Relaxed structures from a DFT study of MoSi2 (I4/mmm); C11b structure, under a constant hydrostatic pressure of 4 GPa, in shear on (110) along [1-11]

They can include metastable forms, forms that only their symmetry keeps from distorting, and reference structures, such as a clean host or a free molecule. Many lattices were held, and may come from another functional.

The crystal (MoSi2), relaxed in r2SCAN with the lattice free, under a hydrostatic pressure of 4 GPa:
{"group": "I4/mmm", "cell": {"a": 3.182, "c": 7.778}, "sites": [["Mo", "2a", 0, 0, 0], ["Si", "4e", 0, 0, 0.335]]}

The crystal (MoSi2), relaxed in r2SCAN with its shear strain held at 1.4% and its other strains free, under a hydrostatic pressure of 4 GPa:
{"group": "P-1", "cell": {"a": 3.168, "b": 3.196, "c": 4.472, "alpha": 69.47, "beta": 69.67, "gamma": 89.99}, "sites": [["Mo", "1a", 0, 0, 0], ["Si", "2i", 0.3354, 0.3354, 0.33]]}

The crystal (MoSi2), relaxed in r2SCAN with its shear strain held at 3.5% and its other strains free, under a hydrostatic pressure of 4 GPa:
{"group": "P-1", "cell": {"a": 3.149, "b": 3.22, "c": 4.44, "alpha": 69.73, "beta": 70.26, "gamma": 89.9}, "sites": [["Mo", "1a", 0, 0, 0], ["Si", "2i", 0.336, 0.336, 0.3299]]}

The crystal (MoSi2), relaxed in r2SCAN with its shear strain held at 7% and its other strains free, under a hydrostatic pressure of 4 GPa:
{"group": "P-1", "cell": {"a": 3.12, "b": 3.261, "c": 4.389, "alpha": 70.09, "beta": 71.22, "gamma": 89.66}, "sites": [["Mo", "1a", 0, 0, 0], ["Si", "2i", 0.337, 0.337, 0.3297]]}

The crystal (MoSi2), relaxed in r2SCAN with its shear strain held at 10.5% and its other strains free, under a hydrostatic pressure of 4 GPa:
{"group": "P-1", "cell": {"a": 3.095, "b": 3.307, "c": 4.34, "alpha": 70.32, "beta": 72.13, "gamma": 89.23}, "sites": [["Mo", "1a", 0, 0, 0], ["Si", "2i", 0.3379, 0.338, 0.3295]]}

The crystal (MoSi2), relaxed in r2SCAN with its shear strain held at 14% and its other strains free, under a hydrostatic pressure of 4 GPa:
{"group": "P-1", "cell": {"a": 3.078, "b": 3.354, "c": 4.293, "alpha": 70.48, "beta": 73.01, "gamma": 88.64}, "sites": [["Mo", "1a", 0, 0, 0], ["Si", "2i", 0.3385, 0.3386, 0.3295]]}

The crystal (MoSi2), relaxed in r2SCAN with its shear strain held at 17.5% and its other strains free, under a hydrostatic pressure of 4 GPa:
{"group": "P-1", "cell": {"a": 3.063, "b": 3.404, "c": 4.25, "alpha": 70.58, "beta": 73.8, "gamma": 87.91}, "sites": [["Mo", "1a", 0, 0, 0], ["Si", "2i", 0.3385, 0.3387, 0.3297]]}

The crystal (MoSi2), relaxed in r2SCAN with its shear strain held at 21% and its other strains free, under a hydrostatic pressure of 4 GPa:
{"group": "P-1", "cell": {"a": 3.049, "b": 3.456, "c": 4.212, "alpha": 70.58, "beta": 74.54, "gamma": 87.04}, "sites": [["Mo", "1a", 0, 0, 0], ["Si", "2i", 0.3381, 0.3383, 0.3301]]}

The crystal (MoSi2), relaxed in r2SCAN with its shear strain held at 28% and its other strains free, under a hydrostatic pressure of 4 GPa:
{"group": "P-1", "cell": {"a": 3.024, "b": 3.572, "c": 4.147, "alpha": 70.54, "beta": 75.64, "gamma": 85.03}, "sites": [["Mo", "1a", 0, 0, 0], ["Si", "2i", 0.3356, 0.3371, 0.3307]]}

The crystal (MoSi2), relaxed in r2SCAN with its shear strain held at 31.5% and its other strains free, under a hydrostatic pressure of 4 GPa:
{"group": "P-1", "cell": {"a": 3.003, "b": 3.638, "c": 4.128, "alpha": 70.35, "beta": 76.18, "gamma": 83.99}, "sites": [["Mo", "1a", 0, 0, 0], ["Si", "2i", 0.3336, 0.3363, 0.3308]]}

The crystal (MoSi2), relaxed in r2SCAN with its shear strain held at 24.5% and its other strains free, under a hydrostatic pressure of 4 GPa:
{"group": "P-1", "cell": {"a": 3.035, "b": 3.512, "c": 4.178, "alpha": 70.59, "beta": 75.14, "gamma": 86.08}, "sites": [["Mo", "1a", 0, 0, 0], ["Si", "2i", 0.3371, 0.3379, 0.3303]]}

The crystal (MoSi2), relaxed in PBEsol with the lattice free, under a hydrostatic pressure of 4 GPa:
{"group": "I4/mmm", "cell": {"a": 3.172, "c": 7.785}, "sites": [["Mo", "2a", 0, 0, 0], ["Si", "4e", 0, 0, 0.3348]]}

The crystal (MoSi2), relaxed in PBEsol with its shear strain held at 1.4% and its other strains free, under a hydrostatic pressure of 4 GPa:
{"group": "P-1", "cell": {"a": 3.158, "b": 3.186, "c": 4.471, "alpha": 69.53, "beta": 69.73, "gamma": 89.99}, "sites": [["Mo", "1a", 0, 0, 0], ["Si", "2i", 0.3351, 0.3352, 0.3303]]}

The crystal (MoSi2), relaxed in PBEsol with its shear strain held at 3.5% and its other strains free, under a hydrostatic pressure of 4 GPa:
{"group": "P-1", "cell": {"a": 3.138, "b": 3.21, "c": 4.439, "alpha": 69.8, "beta": 70.32, "gamma": 89.91}, "sites": [["Mo", "1a", 0, 0, 0], ["Si", "2i", 0.3357, 0.3357, 0.3303]]}

The crystal (MoSi2), relaxed in PBEsol with its shear strain held at 7% and its other strains free, under a hydrostatic pressure of 4 GPa:
{"group": "P-1", "cell": {"a": 3.109, "b": 3.251, "c": 4.389, "alpha": 70.15, "beta": 71.29, "gamma": 89.65}, "sites": [["Mo", "1a", 0, 0, 0], ["Si", "2i", 0.3365, 0.3366, 0.3302]]}

The crystal (MoSi2), relaxed in PBEsol with its shear strain held at 10.5% and its other strains free, under a hydrostatic pressure of 4 GPa:
{"group": "P-1", "cell": {"a": 3.085, "b": 3.297, "c": 4.34, "alpha": 70.38, "beta": 72.2, "gamma": 89.22}, "sites": [["Mo", "1a", 0, 0, 0], ["Si", "2i", 0.3372, 0.3373, 0.3301]]}

The crystal (MoSi2), relaxed in PBEsol with its shear strain held at 14% and its other strains free, under a hydrostatic pressure of 4 GPa:
{"group": "P-1", "cell": {"a": 3.066, "b": 3.343, "c": 4.295, "alpha": 70.57, "beta": 73.08, "gamma": 88.63}, "sites": [["Mo", "1a", 0, 0, 0], ["Si", "2i", 0.3373, 0.3374, 0.3304]]}

The crystal (MoSi2), relaxed in PBEsol with its shear strain held at 17.5% and its other strains free, under a hydrostatic pressure of 4 GPa:
{"group": "P-1", "cell": {"a": 3.05, "b": 3.393, "c": 4.252, "alpha": 70.64, "beta": 73.89, "gamma": 87.88}, "sites": [["Mo", "1a", 0, 0, 0], ["Si", "2i", 0.3371, 0.3373, 0.3307]]}

The crystal (MoSi2), relaxed in PBEsol with its shear strain held at 21% and its other strains free, under a hydrostatic pressure of 4 GPa:
{"group": "P-1", "cell": {"a": 3.036, "b": 3.445, "c": 4.213, "alpha": 70.66, "beta": 74.63, "gamma": 87.03}, "sites": [["Mo", "1a", 0, 0, 0], ["Si", "2i", 0.3365, 0.3369, 0.331]]}

The crystal (MoSi2), relaxed in PBEsol with its shear strain held at 28% and its other strains free, under a hydrostatic pressure of 4 GPa:
{"group": "P-1", "cell": {"a": 3.01, "b": 3.561, "c": 4.15, "alpha": 70.62, "beta": 75.78, "gamma": 85.07}, "sites": [["Mo", "1a", 0, 0, 0], ["Si", "2i", 0.3338, 0.3359, 0.3317]]}

The crystal (MoSi2), relaxed in PBEsol with its shear strain held at 31.5% and its other strains free, under a hydrostatic pressure of 4 GPa:
{"group": "P-1", "cell": {"a": 2.975, "b": 3.637, "c": 4.136, "alpha": 70.28, "beta": 76.35, "gamma": 84.17}, "sites": [["Mo", "1a", 0, 0, 0], ["Si", "2i", 0.3318, 0.335, 0.3314]]}

The crystal (MoSi2), relaxed in PBEsol with its shear strain held at 24.5% and its other strains free, under a hydrostatic pressure of 4 GPa:
{"group": "P-1", "cell": {"a": 3.021, "b": 3.502, "c": 4.18, "alpha": 70.67, "beta": 75.26, "gamma": 86.11}, "sites": [["Mo", "1a", 0, 0, 0], ["Si", "2i", 0.3356, 0.3367, 0.3313]]}

The crystal (MoSi2), relaxed in RPBE with the lattice free, under a hydrostatic pressure of 4 GPa:
{"group": "I4/mmm", "cell": {"a": 3.207, "c": 7.855}, "sites": [["Mo", "2a", 0, 0, 0], ["Si", "4e", 0, 0, 0.3348]]}

The crystal (MoSi2), relaxed in RPBE with its shear strain held at 1.4% and its other strains free, under a hydrostatic pressure of 4 GPa:
{"group": "P-1", "cell": {"a": 3.193, "b": 3.222, "c": 4.514, "alpha": 69.5, "beta": 69.7, "gamma": 89.99}, "sites": [["Mo", "1a", 0, 0, 0], ["Si", "2i", 0.3351, 0.3351, 0.3305]]}

The crystal (MoSi2), relaxed in RPBE with its shear strain held at 3.5% and its other strains free, under a hydrostatic pressure of 4 GPa:
{"group": "P-1", "cell": {"a": 3.174, "b": 3.245, "c": 4.482, "alpha": 69.76, "beta": 70.29, "gamma": 89.91}, "sites": [["Mo", "1a", 0, 0, 0], ["Si", "2i", 0.3357, 0.3357, 0.3304]]}

The crystal (MoSi2), relaxed in RPBE with its shear strain held at 7% and its other strains free, under a hydrostatic pressure of 4 GPa:
{"group": "P-1", "cell": {"a": 3.145, "b": 3.288, "c": 4.431, "alpha": 70.13, "beta": 71.24, "gamma": 89.64}, "sites": [["Mo", "1a", 0, 0, 0], ["Si", "2i", 0.3367, 0.3368, 0.3303]]}

The crystal (MoSi2), relaxed in RPBE with its shear strain held at 10.5% and its other strains free, under a hydrostatic pressure of 4 GPa:
{"group": "P-1", "cell": {"a": 3.121, "b": 3.332, "c": 4.382, "alpha": 70.39, "beta": 72.18, "gamma": 89.21}, "sites": [["Mo", "1a", 0, 0, 0], ["Si", "2i", 0.3373, 0.3373, 0.3303]]}

The crystal (MoSi2), relaxed in RPBE with its shear strain held at 14% and its other strains free, under a hydrostatic pressure of 4 GPa:
{"group": "P-1", "cell": {"a": 3.103, "b": 3.378, "c": 4.336, "alpha": 70.56, "beta": 73.07, "gamma": 88.61}, "sites": [["Mo", "1a", 0, 0, 0], ["Si", "2i", 0.3374, 0.3375, 0.3305]]}

The crystal (MoSi2), relaxed in RPBE with its shear strain held at 17.5% and its other strains free, under a hydrostatic pressure of 4 GPa:
{"group": "P-1", "cell": {"a": 3.086, "b": 3.429, "c": 4.295, "alpha": 70.66, "beta": 73.85, "gamma": 87.87}, "sites": [["Mo", "1a", 0, 0, 0], ["Si", "2i", 0.3372, 0.3375, 0.3307]]}

The crystal (MoSi2), relaxed in RPBE with its shear strain held at 21% and its other strains free, under a hydrostatic pressure of 4 GPa:
{"group": "P-1", "cell": {"a": 3.073, "b": 3.482, "c": 4.256, "alpha": 70.68, "beta": 74.59, "gamma": 87.0}, "sites": [["Mo", "1a", 0, 0, 0], ["Si", "2i", 0.3366, 0.3372, 0.3311]]}

The crystal (MoSi2), relaxed in RPBE with its shear strain held at 28% and its other strains free, under a hydrostatic pressure of 4 GPa:
{"group": "P-1", "cell": {"a": 3.047, "b": 3.599, "c": 4.194, "alpha": 70.68, "beta": 75.7, "gamma": 85.01}, "sites": [["Mo", "1a", 0, 0, 0], ["Si", "2i", 0.3337, 0.3361, 0.3317]]}

The crystal (MoSi2), relaxed in RPBE with its shear strain held at 31.5% and its other strains free, under a hydrostatic pressure of 4 GPa:
{"group": "P-1", "cell": {"a": 3.026, "b": 3.667, "c": 4.174, "alpha": 70.52, "beta": 76.2, "gamma": 83.95}, "sites": [["Mo", "1a", 0, 0, 0], ["Si", "2i", 0.3314, 0.3349, 0.3319]]}

The crystal (MoSi2), relaxed in RPBE with its shear strain held at 24.5% and its other strains free, under a hydrostatic pressure of 4 GPa:
{"group": "P-1", "cell": {"a": 3.06, "b": 3.539, "c": 4.223, "alpha": 70.72, "beta": 75.17, "gamma": 86.05}, "sites": [["Mo", "1a", 0, 0, 0], ["Si", "2i", 0.3356, 0.3369, 0.3313]]}
